Relaxed structures: P63/mmc La(0001) on P63/mmc Ru(10-10)

9 cells of La(0001) on 10 of Ru(10-10), with [5-4-10] along [1-21-3]; the film is strained by +3.2% and +1.8% in the plane and −2.4% along its normal. The learned potential PET-MAD placed the film on the substrate, for up to three pairs of terminations. DFT then relaxed up to 6 Å on each side of the interface, with the rest of the substrate held and the rest of the film rigid, and the same atoms of each slab alone.

The interface (La36Ru100), relaxed in r2SCAN+rVV10:
136
Lattice="5.3983 8.5338 0 -10.7966 4.2669 0 0 0 34.56" pbc="T T F"
Ru -5.397 3.196 6.971
Ru -2.698 3.196 6.971
Ru 0.001 3.196 6.971
Ru -8.096 7.463 6.971
Ru -5.397 7.463 6.971
Ru -2.698 7.463 6.971
Ru 0.001 7.463 6.971
Ru 2.7 7.463 6.971
Ru -5.397 11.73 6.971
Ru -2.698 11.73 6.971
Ru -1.348 1.063 7.633
Ru -9.445 5.33 7.633
Ru -6.746 5.33 7.633
Ru -4.047 5.33 7.633
Ru -1.348 5.33 7.633
Ru 1.352 5.33 7.633
Ru -6.746 9.597 7.633
Ru -4.047 9.597 7.633
Ru -1.348 9.597 7.633
Ru 1.352 9.597 7.633
Ru -6.749 3.199 9.157
Ru -4.049 3.199 9.157
Ru -1.35 3.199 9.157
Ru 1.349 3.199 9.157
Ru -6.749 7.466 9.157
Ru -4.049 7.466 9.157
Ru -1.35 7.466 9.157
Ru 1.349 7.466 9.157
Ru 4.048 7.466 9.157
Ru -4.05 11.732 9.157
Ru 0 1.065 9.926
Ru -8.098 5.332 9.926
Ru -5.399 5.332 9.926
Ru -2.699 5.332 9.926
Ru 0 5.331 9.926
Ru 2.699 5.332 9.926
Ru -5.399 9.598 9.926
Ru -2.699 9.598 9.926
Ru 0 9.598 9.926
Ru 2.699 9.598 9.926
Ru -8.098 3.2 11.511
Ru -5.399 3.2 11.511
Ru -2.7 3.2 11.511
Ru -0.001 3.2 11.511
Ru -8.098 7.466 11.511
Ru -5.399 7.466 11.511
Ru -2.7 7.466 11.511
Ru -0.001 7.466 11.511
Ru 2.698 7.466 11.511
Ru -5.399 11.733 11.511
Ru -1.345 1.065 12.276
Ru -9.446 5.333 12.279
Ru -6.753 5.331 12.278
Ru -4.053 5.331 12.281
Ru -1.346 5.334 12.28
Ru 1.356 5.334 12.277
Ru -6.749 9.599 12.278
Ru -4.055 9.6 12.277
Ru -1.351 9.601 12.28
Ru 1.354 9.598 12.278
Ru -1.35 3.197 13.842
Ru -4.046 7.466 13.843
Ru -1.346 7.465 13.849
Ru -6.748 3.206 13.861
Ru -4.05 3.198 13.852
Ru 1.362 3.198 13.858
Ru -6.756 7.468 13.859
Ru 1.354 7.46 13.859
Ru 4.043 7.462 13.855
Ru -4.038 11.737 13.854
Ru -2.692 1.063 14.592
Ru 0.007 1.066 14.59
Ru -8.092 5.341 14.62
Ru -5.403 5.332 14.589
Ru -2.697 5.333 14.576
Ru 0.008 5.332 14.584
Ru 2.697 5.321 14.618
Ru -5.4 9.6 14.597
Ru -2.705 9.602 14.584
Ru 0.002 9.598 14.577
Ru -5.404 3.211 16.133
Ru -2.669 3.188 16.129
Ru 0.011 3.203 16.104
Ru -5.402 7.465 16.11
Ru -2.725 7.472 16.128
Ru 0.022 7.456 16.128
Ru -5.392 11.74 16.11
Ru -8.121 3.212 16.173
Ru -8.095 7.462 16.223
Ru 2.724 7.452 16.168
Ru -1.358 1.083 16.933
Ru -9.443 5.326 16.948
Ru -1.363 5.303 16.884
Ru -4.026 5.365 16.885
Ru -1.336 9.543 16.861
Ru -6.744 9.611 16.948
Ru -4.028 9.586 16.926
Ru 1.334 9.653 16.881
Ru -6.705 5.298 16.98
Ru 1.316 5.355 16.973
La -0.375 2.905 18.803
La -4.953 7.717 18.82
La -5.333 11.681 18.842
La -3.916 3.781 18.89
La -1.351 6.903 18.873
La 1.868 8.432 18.966
La -1.676 10.742 18.965
La 2.475 5.009 19.252
La -7.808 5.577 19.289
La -0.172 0.792 22.074
La -0.706 4.577 22.118
La -4.894 9.796 22.11
La -3.68 2.251 22.162
La -7.249 3.626 22.237
La -4.301 6.002 22.174
La -1.291 8.404 22.174
La 2.341 6.979 22.257
La -7.862 7.452 22.273
La -1.634 2.24 25.177
La -5.233 3.662 25.177
La 1.365 4.611 25.177
La -8.832 5.085 25.177
La -2.234 6.033 25.177
La 4.364 6.981 25.177
La -5.833 7.455 25.177
La 0.765 8.403 25.177
La -2.834 9.826 25.177
La -0.257 0.512 27.889
La -3.856 1.934 27.889
La -7.455 3.357 27.889
La -0.857 4.305 27.889
La -4.456 5.727 27.889
La 2.142 6.675 27.889
La -8.055 7.149 27.889
La -1.457 8.098 27.889
La -5.056 9.52 27.889

The strained slab of P63/mmc La(0001) alone (La36), relaxed in r2SCAN+rVV10:
36
Lattice="5.3983 8.5338 0 -10.7966 4.2669 0 0 0 21.6" pbc="T T F"
La -1.545 2.474 6.38
La -5.144 3.899 6.397
La 1.467 4.862 6.394
La -8.733 5.309 6.39
La -2.159 6.266 6.386
La 4.433 7.21 6.389
La -5.731 7.669 6.387
La 0.878 8.617 6.394
La -2.735 10.076 6.383
La -0.173 0.747 9.16
La -3.771 2.17 9.164
La -7.369 3.588 9.178
La -0.772 4.536 9.157
La -4.369 5.963 9.181
La 2.228 6.91 9.194
La -7.97 7.385 9.162
La -1.374 8.332 9.156
La -4.969 9.755 9.153
La -1.555 2.491 12.293
La -5.154 3.914 12.293
La 1.444 4.862 12.293
La -8.753 5.336 12.293
La -2.155 6.284 12.293
La 4.443 7.232 12.293
La -5.754 7.706 12.293
La 0.844 8.655 12.293
La -2.755 10.077 12.293
La -0.178 0.763 15.005
La -3.777 2.186 15.005
La -7.376 3.608 15.005
La -0.778 4.556 15.005
La -4.377 5.978 15.005
La 2.221 6.927 15.005
La -7.976 7.401 15.005
La -1.378 8.349 15.005
La -4.977 9.771 15.005
